Relaxed structures from a DFT study of the aqueous equilibrium [Ni(C6H4O2)(H2O)4] ⇌ [Ni(C6H4O2)(OH)(H2O)3]⁻ + H⁺; ligand, in any protonation state: catecholate

They can include metastable forms and fragments. Learned potentials proposed many of the starting structures.

A dissolved species (6 C, 12 H, 1 Ni and 6 O atoms, triplet), relaxed in B3LYP-D4 in a continuum of water:
25
pbc="F F F"
Ni -1.047 0.98 -0.415
O -0.965 -0.947 0.11
C 0.302 -1.266 0.402
C 0.687 -2.551 0.815
C 2.028 -2.852 1.112
C 3.004 -1.86 0.997
C 2.64 -0.565 0.586
C 1.307 -0.243 0.287
O 0.926 0.979 -0.103
H -0.086 -3.322 0.902
H 2.299 -3.863 1.431
H 4.05 -2.083 1.226
H 3.398 0.22 0.495
O -3.152 0.987 -0.778
O -1.058 3.056 -0.901
O -0.832 0.527 -2.51
O -1.521 1.565 1.602
H -3.659 1.027 0.049
H -3.463 0.183 -1.223
H -0.161 3.385 -1.07
H -1.559 3.266 -1.705
H 0.078 0.721 -2.79
H -0.926 -0.432 -2.633
H -0.937 2.272 1.922
H -1.351 0.814 2.194

A dissolved species (6 C, 14 H, 1 Ni and 7 O atoms, triplet), relaxed in B3LYP-D4 in a continuum of water:
28
pbc="F F F"
Ni 1.496 0.496 0.695
O -0.742 1.391 -1.351
C -1.517 0.3 -1.196
C -2.727 0.189 -1.905
C -3.574 -0.921 -1.784
C -3.208 -1.963 -0.929
C -2.009 -1.878 -0.211
C -1.136 -0.772 -0.312
O -0.011 -0.771 0.404
H -2.996 1.016 -2.57
H -4.506 -0.965 -2.355
H -3.849 -2.843 -0.814
H -1.713 -2.69 0.462
O 1.26 0.182 2.785
O 3.219 1.638 1.189
O 2.804 -1.172 0.514
O 1.737 0.915 -1.346
O 0.284 2.201 0.805
H 0.627 -0.546 2.903
H 2.067 -0.106 3.243
H 3.813 1.745 0.428
H 2.986 2.544 1.452
H 2.235 -1.956 0.432
H 3.353 -1.339 1.297
H 1.972 0.112 -1.836
H 0.732 1.076 -1.522
H -0.271 1.973 -0.036
H -0.324 2.146 1.557

A dissolved species (6 C, 12 H, 1 Ni and 6 O atoms, triplet), relaxed in B3LYP-D4 in a continuum of water:
25
pbc="F F F"
Ni -0.515 0.329 1.361
O -1.245 0.179 -0.495
C -0.25 -0.138 -1.333
C -0.445 -0.321 -2.711
C 0.624 -0.654 -3.562
C 1.909 -0.808 -3.036
C 2.126 -0.628 -1.658
C 1.073 -0.296 -0.791
O 1.245 -0.118 0.525
H -1.456 -0.199 -3.114
H 0.443 -0.792 -4.632
H 2.748 -1.066 -3.688
H 3.129 -0.746 -1.235
O -0.936 -1.735 1.815
O -2.418 0.862 2.158
O -0.12 2.439 1.206
O 0.244 0.463 3.351
H -1.593 -2.076 1.187
H -0.138 -2.261 1.641
H -2.631 0.415 2.994
H -3.142 0.626 1.556
H 0.609 2.58 0.58
H -0.872 2.92 0.824
H 0.751 1.279 3.488
H 0.862 -0.254 3.567

A dissolved species (6 C, 12 H, 1 Ni and 6 O atoms, triplet), relaxed in B3LYP-D4 in a continuum of water:
25
pbc="F F F"
Ni 0.398 1.094 0.933
O 0.247 0.828 -1.042
C -0.207 -0.407 -1.285
C -0.422 -0.897 -2.583
C -0.902 -2.2 -2.801
C -1.176 -3.031 -1.712
C -0.967 -2.56 -0.403
C -0.486 -1.263 -0.163
O -0.276 -0.784 1.069
H -0.205 -0.237 -3.43
H -1.06 -2.556 -3.823
H -1.551 -4.046 -1.869
H -1.178 -3.204 0.457
O -1.592 1.894 1.128
O 0.556 1.403 3.039
O 2.45 0.444 0.999
O 1.078 3.099 0.695
H -1.847 2.406 0.343
H -2.214 1.149 1.151
H -0.313 1.409 3.472
H 1.059 0.708 3.493
H 2.461 -0.527 1.013
H 2.908 0.682 0.176
H 1.774 3.345 1.325
H 1.466 3.251 -0.182

A dissolved species (6 C, 10 H, 1 Ni and 5 O atoms, triplet), relaxed in B3LYP-D4 in a continuum of water:
22
pbc="F F F"
Ni 1.078 0.987 0.699
O -0.055 1.065 -0.906
C -0.964 0.082 -0.856
C -1.836 -0.217 -1.913
C -2.774 -1.256 -1.798
C -2.847 -2.007 -0.621
C -1.98 -1.723 0.448
C -1.038 -0.689 0.352
O -0.191 -0.37 1.34
H -1.772 0.377 -2.83
H -3.446 -1.474 -2.634
H -3.575 -2.817 -0.527
H -2.029 -2.304 1.374
O 2.014 2.796 0.193
O 2.693 -0.166 0.057
O 1.867 1.247 2.626
H 2.619 -1.086 0.361
H 2.947 2.881 0.449
H 1.756 0.461 3.185
H 2.813 1.462 2.672
H 2.728 -0.224 -0.912
H 1.992 2.978 -0.76

A dissolved species (6 C, 10 H, 1 Ni and 5 O atoms, triplet), relaxed in B3LYP-D4 in a continuum of water:
22
pbc="F F F"
Ni 1.386 0.313 0.646
O 0.721 -0.288 -1.104
C -0.562 -0.658 -0.99
C -1.364 -1.01 -2.086
C -2.701 -1.399 -1.901
C -3.248 -1.438 -0.615
C -2.46 -1.086 0.494
C -1.123 -0.695 0.329
O -0.323 -0.355 1.348
H -0.927 -0.978 -3.089
H -3.311 -1.67 -2.768
H -4.288 -1.739 -0.466
H -2.878 -1.113 1.505
O 1.059 2.367 0.522
O 3.364 0.383 -0.056
O 2.198 0.451 2.576
H 3.418 0.496 -1.019
H 1.815 2.912 0.797
H 2.908 1.102 2.695
H 1.535 0.667 3.252
H 3.925 1.084 0.315
H 0.856 2.654 -0.384

A dissolved species (6 C, 14 H, 1 Ni and 7 O atoms, triplet), relaxed in B3LYP-D4 in a continuum of water:
28
pbc="F F F"
Ni -1.042 -1.375 0.023
O -0.859 1.603 -1.054
C 0.348 1.88 -0.461
C 0.926 3.133 -0.694
C 2.171 3.481 -0.157
C 2.847 2.548 0.637
C 2.281 1.293 0.875
C 1.029 0.906 0.337
O 0.561 -0.309 0.585
H 0.37 3.841 -1.315
H 2.6 4.466 -0.355
H 3.819 2.794 1.073
H 2.81 0.558 1.489
O 0.312 -3.003 -0.333
O -2.382 0.117 0.22
O -1.249 -1.966 2.074
O -0.863 -0.89 -2.052
O -2.581 -2.795 -0.418
H -1.511 1.046 -0.429
H 1.193 -2.699 -0.057
H 0.139 -3.792 0.205
H -2.458 0.352 1.156
H -0.472 -1.634 2.554
H -1.237 -2.928 2.21
H -0.027 -1.213 -2.423
H -0.765 0.093 -1.984
H -2.514 -3.151 -1.319
H -3.447 -2.357 -0.388

A dissolved species (6 C, 12 H, 1 Ni and 6 O atoms, triplet), relaxed in B3LYP-D4 in a continuum of water:
25
pbc="F F F"
Ni -1.376 0.535 0.797
O 0.266 -0.822 0.989
C 1.032 -0.814 -0.17
C 2.269 -1.44 -0.261
C 2.968 -1.413 -1.477
C 2.402 -0.761 -2.578
C 1.156 -0.131 -2.475
C 0.433 -0.133 -1.263
O -0.739 0.463 -1.113
H 2.679 -1.946 0.618
H 3.942 -1.901 -1.556
H 2.937 -0.737 -3.531
H 0.721 0.386 -3.335
O -0.083 2.201 1.172
O -2.969 1.835 0.266
O -2.763 -1.14 0.614
O -2.055 0.443 2.669
H 0.783 2.103 0.743
H -3.303 2.32 1.038
H -2.859 -1.075 1.588
H -1.35 0.17 3.272
H -2.306 -1.981 0.454
H 0.113 2.291 2.119
H -2.695 2.522 -0.364
H 0.797 -0.973 1.787

A dissolved species (6 C, 12 H, 1 Ni and 6 O atoms, triplet), relaxed in B3LYP-D4 in a continuum of water:
25
pbc="F F F"
Ni 0.386 1.103 0.928
O 0.221 0.841 -1.046
C -0.22 -0.399 -1.288
C -0.428 -0.892 -2.586
C -0.893 -2.201 -2.804
C -1.157 -3.035 -1.714
C -0.954 -2.56 -0.406
C -0.49 -1.258 -0.166
O -0.287 -0.775 1.066
H -0.219 -0.231 -3.433
H -1.047 -2.56 -3.826
H -1.519 -4.055 -1.872
H -1.158 -3.206 0.455
O -1.597 1.912 1.135
O 0.567 1.398 3.035
O 2.438 0.451 0.984
O 1.068 3.108 0.684
H -1.877 2.351 0.315
H -2.217 1.172 1.241
H -0.29 1.351 3.489
H 1.116 0.723 3.465
H 2.446 -0.519 1.039
H 2.889 0.653 0.148
H 1.735 3.376 1.336
H 1.487 3.252 -0.179

A dissolved species with 12 outer waters (6 C, 36 H, 1 Ni and 18 O atoms, triplet), relaxed in B3LYP-D4 in a continuum of water:
61
pbc="F F F"
Ni -0.066 0.661 0.521
O -0.333 0.252 -1.462
C -0.638 -1.044 -1.639
C -0.914 -1.587 -2.903
C -1.188 -2.957 -3.053
C -1.188 -3.794 -1.935
C -0.919 -3.263 -0.664
C -0.644 -1.899 -0.499
O -0.379 -1.358 0.708
H -0.91 -0.921 -3.771
H -1.4 -3.36 -4.047
H -1.398 -4.861 -2.043
H -0.915 -3.907 0.219
O -2.146 1.096 0.75
O 0.19 0.982 2.595
O 2.076 0.355 0.397
O 0.261 2.717 0.156
H -2.377 1.876 0.19
H -2.729 0.353 0.454
H -0.658 0.802 3.072
H 0.892 0.429 3.033
H 2.241 -0.57 0.691
H 2.31 0.381 -0.566
H 0.684 3.176 0.918
H 0.777 2.93 -0.665
O 1.958 -2.143 1.582
H 1.011 -1.985 1.285
H 2.209 -3.025 1.274
O -1.171 2.205 -2.999
H -0.909 1.38 -2.487
H -1.481 1.904 -3.865
O 2.244 -0.393 3.695
H 2.245 -1.141 3.057
H 2.91 0.232 3.33
O 3.79 1.469 2.272
H 3.248 1.176 1.503
H 4.697 1.206 2.056
O -3.749 -1.066 0.217
H -3.373 -1.536 0.997
H -3.365 -1.527 -0.546
O 2.28 -2.135 -3.325
H 1.316 -2.239 -3.218
H 2.662 -2.747 -2.677
O -2.29 -1.982 2.389
H -2.202 -2.886 2.723
H -1.488 -1.811 1.805
O 2.186 0.494 -2.305
H 2.391 -0.375 -2.715
H 1.211 0.434 -2.108
O 1.35 3.216 -2.295
H 1.889 2.416 -2.448
H 0.486 2.988 -2.706
O -2.353 0.55 3.5
H -2.533 0.947 2.623
H -2.389 -0.414 3.302
O 1.131 3.567 2.608
H 0.765 2.672 2.803
H 0.499 4.19 2.996
O -2.299 3.392 -0.759
H -1.404 3.442 -0.363
H -2.103 3.039 -1.656

A dissolved species (6 C, 11 H, 1 Ni and 6 O atoms, charge -1, triplet), relaxed in B3LYP-D4 in a continuum of water:
24
pbc="F F F"
Ni -1.241 0.917 -0.277
O 0.48 1.054 0.751
C 1.194 -0.064 0.593
C 2.427 -0.28 1.228
C 3.151 -1.471 1.035
C 2.641 -2.465 0.198
C 1.406 -2.271 -0.447
C 0.667 -1.09 -0.27
O -0.507 -0.868 -0.867
H 2.82 0.505 1.883
H 4.11 -1.612 1.542
H 3.194 -3.396 0.04
H 0.997 -3.045 -1.106
O -1.792 2.904 0.375
O -2.281 0.095 1.428
O -0.587 1.95 -2.255
O -2.867 0.973 -1.496
H -3.057 0.084 -1.827
H -2.73 3.077 0.195
H -3.03 -0.452 1.141
H -0.062 1.315 -2.766
H -1.535 1.638 -2.344
H -1.699 -0.513 1.912
H -1.699 3.014 1.335

A dissolved species (6 C, 13 H, 1 Ni and 7 O atoms, charge -1, triplet), relaxed in B3LYP-D4 in a continuum of water:
27
pbc="F F F"
Ni 0.775 -0.703 -1.436
O 1.158 1.086 1.2
C -0.133 1.017 1.574
C -0.529 1.472 2.844
C -1.859 1.411 3.286
C -2.832 0.874 2.44
C -2.463 0.409 1.171
C -1.134 0.463 0.695
O -0.861 0.036 -0.537
H 0.248 1.889 3.494
H -2.123 1.779 4.282
H -3.876 0.812 2.76
H -3.219 -0.012 0.5
O -0.079 -0.036 -3.294
O 2.404 -1.624 -2.671
O 1.742 1.189 -1.267
O 0.169 -2.596 -1.862
O 1.737 -1.241 0.367
H -0.904 0.42 -3.056
H -0.363 -0.793 -3.832
H 1.75 -2.364 -2.509
H 3.185 -1.842 -2.139
H 1.254 1.863 -1.764
H 1.482 1.315 -0.28
H 0.168 -3.13 -1.056
H 2.693 -1.355 0.252
H 1.609 -0.338 0.837

A dissolved species (6 C, 7 H, 1 Ni and 4 O atoms, charge -1, triplet), relaxed in B3LYP-D4 in a continuum of water:
18
pbc="F F F"
Ni -1.208 0.642 1.775
O -0.283 -0.972 1.142
C 0.047 -0.847 -0.15
C 0.757 -1.82 -0.868
C 1.066 -1.624 -2.225
C 0.664 -0.453 -2.873
C -0.049 0.533 -2.168
C -0.365 0.354 -0.814
O -1.044 1.25 -0.085
H 1.067 -2.734 -0.352
H 1.621 -2.393 -2.77
H 0.902 -0.297 -3.929
H -0.368 1.453 -2.667
O -2.486 0.847 3.16
O 0.338 1.705 2.702
H -2.141 1.308 3.938
H 0.272 1.723 3.671
H 1.212 1.325 2.512

A dissolved species (6 C, 13 H, 1 Ni and 7 O atoms, charge -1, triplet), relaxed in B3LYP-D4 in a continuum of water:
27
pbc="F F F"
Ni -0.635 0.854 -1.525
O 0.355 -0.586 -0.514
C 0.661 -0.851 0.756
C 1.447 -1.985 1.056
C 1.807 -2.33 2.365
C 1.38 -1.532 3.429
C 0.599 -0.399 3.161
C 0.224 -0.029 1.857
O -0.524 1.071 1.652
H 1.776 -2.604 0.215
H 2.417 -3.22 2.545
H 1.648 -1.782 4.46
H 0.257 0.24 3.982
O -1.522 2.003 -2.927
O 1.172 0.624 -2.718
O -2.265 0.855 -0.175
O 0.286 2.36 -0.378
O -1.72 -0.58 -2.856
H -1.911 0.312 -3.258
H 1.452 -0.095 -2.114
H -0.188 3.204 -0.44
H -2.27 2.481 -2.544
H -1.671 0.875 0.666
H 0.031 1.952 0.532
H -1.12 -1.024 -3.476
H 1.016 0.196 -3.575
H -2.7 -0.011 -0.177

A dissolved species (6 C, 13 H, 1 Ni and 7 O atoms, charge -1, triplet), relaxed in B3LYP-D4 in a continuum of water:
27
pbc="F F F"
Ni 0.437 1.628 0.031
O -0.572 0.269 -1.073
C -0.651 -0.992 -0.661
C 0.01 -2.037 -1.342
C -0.098 -3.374 -0.94
C -0.873 -3.703 0.175
C -1.528 -2.684 0.881
C -1.427 -1.345 0.488
O -2.111 -0.4 1.19
H 0.61 -1.768 -2.218
H 0.425 -4.154 -1.501
H -0.969 -4.742 0.502
H -2.137 -2.92 1.76
O 1.601 3.268 0.844
O 1.597 0.377 1.146
O 2.37 1.153 -1.187
O -1.131 1.946 1.252
O -0.258 3.064 -1.432
H -1.69 0.548 1.151
H 2.191 2.913 1.529
H 1.032 3.9 1.312
H 1.183 -0.497 1.179
H 2.108 0.521 -1.874
H 2.365 0.625 -0.332
H -0.814 2.058 2.159
H -0.872 2.585 -2.013
H -0.797 3.76 -1.025

A dissolved species (6 C, 5 H, 1 Ni and 3 O atoms, charge -1, triplet), relaxed in B3LYP-D4 in a continuum of water:
15
pbc="F F F"
Ni -0.206 2.744 0.545
O -1.151 1.047 0.943
C -0.492 0.049 0.35
C -0.886 -1.298 0.408
C -0.132 -2.284 -0.246
C 1.02 -1.94 -0.963
C 1.428 -0.599 -1.032
C 0.684 0.394 -0.384
O 1.013 1.701 -0.407
H -1.788 -1.563 0.968
H -0.451 -3.329 -0.192
H 1.604 -2.712 -1.471
H 2.325 -0.312 -1.588
O -1.079 4.165 1.293
H -1.887 3.937 1.775

A dissolved species (6 C, 11 H, 1 Ni and 6 O atoms, charge -1, triplet), relaxed in B3LYP-D4 in a continuum of water:
24
pbc="F F F"
Ni 1.441 0.812 -0.488
O 0.953 -0.957 0.381
C -0.341 -1.13 0.591
C -0.902 -2.345 1.041
C -2.282 -2.481 1.232
C -3.149 -1.413 0.98
C -2.62 -0.189 0.54
C -1.25 -0.064 0.355
O -0.647 1.115 -0.056
H -0.228 -3.186 1.231
H -2.683 -3.439 1.578
H -4.226 -1.52 1.126
H -3.269 0.668 0.338
O 1.168 -0.036 -2.535
O 3.298 0.246 -1.075
O 2.002 1.903 1.376
O 1.618 2.75 -1.048
H 1.226 2.042 1.941
H 1.081 0.679 -3.185
H 3.544 -0.568 -0.614
H 2.431 2.88 -1.556
H -1.267 1.729 -0.479
H 2.147 -0.108 -2.349
H 1.955 2.613 0.677

A dissolved species (6 C, 7 H, 1 Ni and 4 O atoms, charge -1, triplet), relaxed in B3LYP-D4 in a continuum of water:
18
pbc="F F F"
Ni 0.647 -0.393 -2.12
O -1.026 -0.055 -1.149
C -0.768 0.33 0.108
C -1.762 0.575 1.066
C -1.418 0.978 2.367
C -0.074 1.139 2.718
C 0.935 0.897 1.77
C 0.608 0.493 0.468
O 1.519 0.245 -0.482
H -2.811 0.446 0.781
H -2.206 1.164 3.103
H 0.198 1.453 3.73
H 1.99 1.02 2.035
O 0.812 -2.474 -1.938
O 1.216 -0.451 -3.931
H 0.77 -2.935 -2.792
H 0.101 -2.861 -1.401
H 1.268 0.428 -4.334

A dissolved species (6 C, 5 H, 1 Ni and 3 O atoms, charge -1, triplet), relaxed in B3LYP-D4 in a continuum of water:
15
pbc="F F F"
Ni 0.491 -0.802 -2.591
O -1.016 -0.65 -1.507
C -0.709 -0.193 -0.276
C -1.662 0.011 0.729
C -1.263 0.488 1.987
C 0.088 0.76 2.236
C 1.051 0.56 1.236
C 0.67 0.083 -0.029
O 1.521 -0.136 -1.034
H -2.712 -0.206 0.516
H -2.01 0.646 2.769
H 0.399 1.132 3.216
H 2.107 0.772 1.427
O 1.719 -1.062 -3.931
H 1.324 -1.402 -4.749

A dissolved species (6 C, 11 H, 1 Ni and 6 O atoms, charge -1, triplet), relaxed in B3LYP-D4 in a continuum of water:
24
pbc="F F F"
Ni 1.16 0.951 0.394
O -0.559 0.984 -0.645
C -1.157 -0.209 -0.573
C -2.401 -0.477 -1.165
C -2.999 -1.747 -1.068
C -2.349 -2.768 -0.37
C -1.102 -2.52 0.233
C -0.488 -1.261 0.148
O 0.696 -0.988 0.705
H -2.902 0.329 -1.711
H -3.969 -1.928 -1.539
H -2.804 -3.759 -0.287
H -0.586 -3.314 0.782
O 1.494 3.027 -0.113
O 0.17 1.584 2.205
O 3.038 0.925 1.171
O 2.64 0.406 -1.328
H 2.438 3.235 -0.205
H 3.138 0.164 1.76
H 2.546 -0.543 -1.5
H 0.52 2.428 2.534
H 3.135 0.469 -0.456
H 1.104 3.25 -0.974
H -0.762 1.765 2.001

A dissolved species (6 C, 9 H, 1 Ni and 5 O atoms, charge -1, triplet), relaxed in B3LYP-D4 in a continuum of water:
21
pbc="F F F"
Ni 0.99 -1.166 -0.488
O -0.292 0.132 -1.246
C -0.916 0.782 -0.255
C -1.803 1.848 -0.47
C -2.434 2.489 0.609
C -2.182 2.066 1.917
C -1.298 0.999 2.152
C -0.659 0.345 1.088
O 0.182 -0.682 1.254
H -1.994 2.171 -1.499
H -3.121 3.319 0.419
H -2.669 2.563 2.761
H -1.095 0.66 3.173
O 2.859 -0.467 -0.402
O 2.108 -2.854 0.394
O 1.165 -2.139 -2.373
H 3.215 -0.347 -1.294
H 2.234 -3.599 -0.214
H 2.851 -2.228 0.203
H 0.776 -1.598 -3.08
H 2.084 -2.293 -2.649

A dissolved species (6 C, 13 H, 1 Ni and 7 O atoms, charge -1, triplet), relaxed in B3LYP-D4 in a continuum of water:
27
pbc="F F F"
Ni -0.229 1.298 -1.265
O 0.318 -0.543 -0.652
C 0.371 -1.209 0.502
C 0.827 -2.545 0.509
C 0.909 -3.309 1.68
C 0.527 -2.744 2.899
C 0.071 -1.419 2.923
C -0.019 -0.629 1.762
O -0.461 0.641 1.838
H 1.123 -2.979 -0.452
H 1.269 -4.341 1.631
H 0.582 -3.322 3.826
H -0.231 -0.958 3.869
O -0.809 2.973 -2.227
O 1.618 1.016 -2.373
O -1.99 1.229 -0.102
O 0.853 2.183 0.315
O -1.342 0.577 -3.076
H -1.39 1.57 -3.143
H 1.709 0.121 -1.988
H 0.572 3.099 0.467
H -0.051 3.414 -2.634
H -1.505 0.981 0.771
H 0.403 1.618 1.05
H -2.238 0.288 -2.843
H 1.478 0.875 -3.323
H -2.363 2.113 0.035

A dissolved species (6 C, 11 H, 1 Ni and 6 O atoms, charge -1, triplet), relaxed in B3LYP-D4 in a continuum of water:
24
pbc="F F F"
Ni 1.114 0.914 0.398
O -0.601 0.886 -0.646
C -1.165 -0.323 -0.558
C -2.36 -0.657 -1.215
C -2.924 -1.941 -1.098
C -2.29 -2.909 -0.316
C -1.091 -2.595 0.35
C -0.511 -1.32 0.248
O 0.625 -0.986 0.865
H -2.849 0.108 -1.826
H -3.856 -2.174 -1.621
H -2.719 -3.91 -0.217
H -0.587 -3.348 0.965
O 1.387 2.996 -0.132
O 0.3 1.674 2.447
O 2.706 1.121 1.642
O 2.266 0.304 -1.323
H 2.323 3.237 -0.219
H 3.019 0.25 1.924
H 3.043 0.869 -1.467
H 1.294 1.565 2.505
H 1.731 0.406 -2.127
H 0.994 3.202 -0.995
H 0.149 2.631 2.416

A dissolved species (6 C, 9 H, 1 Ni and 5 O atoms, charge -1, triplet), relaxed in B3LYP-D4 in a continuum of water:
21
pbc="F F F"
Ni 0.346 1.473 1.337
O 0.981 -0.365 0.889
C 0.29 -0.845 -0.151
C 0.509 -2.12 -0.696
C -0.243 -2.582 -1.791
C -1.228 -1.767 -2.352
C -1.464 -0.486 -1.82
C -0.724 -0.005 -0.728
O -0.915 1.204 -0.191
H 1.283 -2.752 -0.249
H -0.053 -3.58 -2.197
H -1.819 -2.117 -3.203
H -2.234 0.161 -2.253
O -1.199 0.767 2.698
O 0.98 2.561 2.796
O 1.73 2.442 -0.043
H -0.844 0.584 3.583
H -1.559 -0.081 2.392
H 1.734 3.11 2.54
H 1.791 1.922 -0.861
H 2.637 2.477 0.3

A dissolved species with 12 outer waters (6 C, 35 H, 1 Ni and 18 O atoms, charge -1, triplet), relaxed in B3LYP-D4 in a continuum of water:
60
pbc="F F F"
Ni -0.055 0.36 -0.012
O 1.858 0.525 0.756
C 2.601 -0.542 0.394
C 3.96 -0.656 0.719
C 4.7 -1.786 0.337
C 4.079 -2.816 -0.372
C 2.718 -2.718 -0.702
C 1.965 -1.594 -0.329
O 0.66 -1.469 -0.622
H 4.434 0.153 1.282
H 5.759 -1.855 0.6
H 4.646 -3.701 -0.673
H 2.22 -3.521 -1.251
O -0.565 2.33 0.724
O -0.789 -0.515 1.86
O 0.471 1.323 -1.837
O -1.945 0.1 -0.758
H -1.901 0.343 -1.694
H -1.54 2.413 0.602
H -0.889 -1.481 1.663
H 1.04 0.838 -2.484
H 0.882 2.2 -1.67
H -0.071 -0.431 2.525
H -0.435 2.43 1.703
O -0.931 -3.034 0.827
H -1.782 -2.907 0.349
H -0.279 -2.574 0.229
O -3.3 1.943 0.448
H -3.334 1.628 1.376
H -2.848 1.182 -0.058
O -2.565 -2.499 -3.435
H -2.832 -2.414 -2.484
H -2.982 -1.744 -3.877
O 1.361 0.401 3.316
H 2.084 0.006 3.824
H 1.681 0.488 2.365
O -2.77 0.947 3.034
H -2.144 0.29 2.639
H -3.322 0.45 3.655
O -3.055 -2.199 -0.764
H -2.64 -1.253 -0.729
H -3.971 -2.104 -0.464
O -0.421 2.491 3.455
H 0.251 1.783 3.577
H -1.281 2.027 3.53
O 3.222 2.795 0.694
H 2.734 1.92 0.731
H 4.06 2.595 0.251
O 0.217 -2.274 -3.111
H 0.317 -2.016 -2.15
H -0.752 -2.293 -3.277
O 1.183 3.828 -0.845
H 0.475 3.496 -0.249
H 2.005 3.579 -0.359
O 1.818 -0.169 -3.691
H 1.207 -0.95 -3.624
H 1.684 0.185 -4.583
O -5.759 2.511 -0.583
H -6.259 1.682 -0.58
H -4.876 2.275 -0.2

A dissolved species with 12 outer waters (6 C, 35 H, 1 Ni and 18 O atoms, charge -1, triplet), relaxed in B3LYP-D4 in a continuum of water:
60
pbc="F F F"
Ni -0.111 0.743 -0.624
O 1.414 0.948 0.746
C 2.122 -0.187 0.841
C 3.106 -0.39 1.819
C 3.829 -1.595 1.874
C 3.572 -2.605 0.945
C 2.582 -2.42 -0.035
C 1.846 -1.23 -0.096
O 0.867 -1.029 -0.995
H 3.3 0.41 2.539
H 4.592 -1.733 2.645
H 4.132 -3.543 0.979
H 2.363 -3.208 -0.76
O -0.803 2.698 -0.135
O -1.263 -0.193 0.962
O 1.075 1.721 -2.236
O -1.617 0.574 -1.966
H -1.479 -0.168 -2.575
H -1.787 2.745 -0.031
H -1.972 -0.785 0.617
H 1.244 0.979 -2.869
H 0.468 2.314 -2.703
H -0.72 -0.775 1.554
H -0.457 2.885 0.764
O 2.041 4.858 1.409
H 2.346 4.232 0.703
H 1.472 5.495 0.951
O -3.237 -1.807 -0.099
H -3.862 -2.201 0.526
H -3.688 -1.011 -0.499
O 1.468 -0.676 -3.532
H 1.34 -0.917 -2.57
H 0.637 -1.004 -3.928
O 0.435 2.779 2.42
H 0.979 3.569 2.205
H 0.889 2.028 1.949
O -1.141 -1.832 -3.803
H -1.124 -2.37 -2.977
H -1.716 -2.311 -4.417
O 2.867 2.899 -0.299
H 2.485 2.851 -1.193
H 2.371 2.161 0.16
O -0.211 -4.156 1.14
H -0.481 -3.797 0.259
H -0.969 -4.679 1.442
O -0.931 -2.927 -1.237
H -0.244 -2.202 -1.113
H -1.764 -2.556 -0.874
O -3.942 0.522 -1.133
H -4.555 0.624 -1.874
H -2.937 0.548 -1.544
O -3.488 2.716 0.435
H -3.751 1.916 -0.086
H -3.212 2.378 1.316
O -2.198 1.696 2.745
H -1.386 2.242 2.773
H -1.927 0.955 2.153
O 0.09 -1.868 2.643
H 0.022 -2.716 2.138
H 1.018 -1.595 2.548
